Relaxed point defects in Nd15Al16O48 (R32)

Each is one defect in a periodic cell, named by the atoms that it adds and removes. Nearby atoms may have rearranged, and its site needn't be the most stable one. Unless it was free, the lattice is the bulk crystal's, which may come from another functional.

One O vacancy (Al16Nd15O47), relaxed in r2SCAN:
78
Lattice="-5.3285 3.0764 8.6101 -5.3285 -3.0764 -8.6101 0 -6.1528 8.6101" pbc="T T T"
Al -5.34 -3.078 -5.448
Nd -7.984 -1.522 -4.256
O -5.05 -1.539 -4.258
O -6.704 -3.655 -4.222
Nd -5.41 -3.116 -2.186
O -3.025 -3.115 -2.178
O -6.601 -0.951 -2.217
O -6.65 -5.206 -2.052
Al -2.676 -1.694 -1.182
Al -5.338 -6.202 -1.061
Al -8.038 -1.512 -1.059
O -6.657 -2.463 -0.104
O -5.05 -4.564 -0.029
Nd -7.986 -4.549 0.003
O -7.739 0 0
Nd -5.37 0 0
O -6.737 -6.732 0.099
O -9.287 -2.277 0.072
O -3.943 -1.991 0.15
Al -5.329 -3.061 1.089
O -3.888 0.491 1.947
O -6.628 -4.072 2.04
Nd -5.315 -6.218 2.111
Nd -8.098 -1.5 2.104
O -6.688 -8.267 2.247
O -2.912 -6.143 2.166
O -5.663 -1.553 2.17
Nd -2.622 -1.597 2.221
O -0.264 -1.597 2.228
O -9.236 0.656 2.182
O -9.3 -3.654 2.263
O -3.973 -3.651 2.252
Al -7.989 -4.605 3.239
Al -2.68 -4.616 3.23
Al -5.331 -0.021 3.216
O -6.693 -5.598 4.188
O -9.361 -0.967 4.206
O -4.032 -0.966 4.199
Nd -10.607 -3.076 4.305
O -7.701 -3.076 4.305
Nd -5.345 -3.076 4.305
O -2.382 -3.076 4.305
O -9.361 -5.186 4.404
O -4.032 -5.187 4.411
O -6.693 -0.555 4.422
Al -5.331 -6.132 5.394
Al -7.989 -1.548 5.371
Al -2.68 -1.537 5.38
O -9.3 -2.499 6.347
O -9.236 -6.809 6.428
O -5.663 -4.6 6.44
Nd -2.622 -4.556 6.389
O -0.264 -4.556 6.382
O -3.973 -2.502 6.358
O -2.912 -0.01 6.445
O -6.688 2.114 6.363
Nd -8.098 -4.652 6.506
Nd -5.315 0.065 6.499
O -6.628 -2.081 6.57
O -3.888 -6.643 6.663
Al -5.329 -3.092 7.521
O -3.943 -4.162 8.46
O -9.287 -3.875 8.538
O -6.737 0.58 8.511
Nd -7.986 -1.603 8.607
O -5.05 -1.589 8.639
O -6.657 -3.69 8.714
Al -8.038 -4.641 9.669
Al -5.338 0.049 9.671
Al -2.676 -4.459 9.792
O -6.65 -0.947 10.662
O -6.601 -5.202 10.827
Nd -5.41 -3.037 10.796
O -3.025 -3.037 10.788
O -6.704 -2.497 12.832
Nd -7.984 -4.631 12.866
O -5.05 -4.613 12.868
Al -5.34 -3.075 14.058
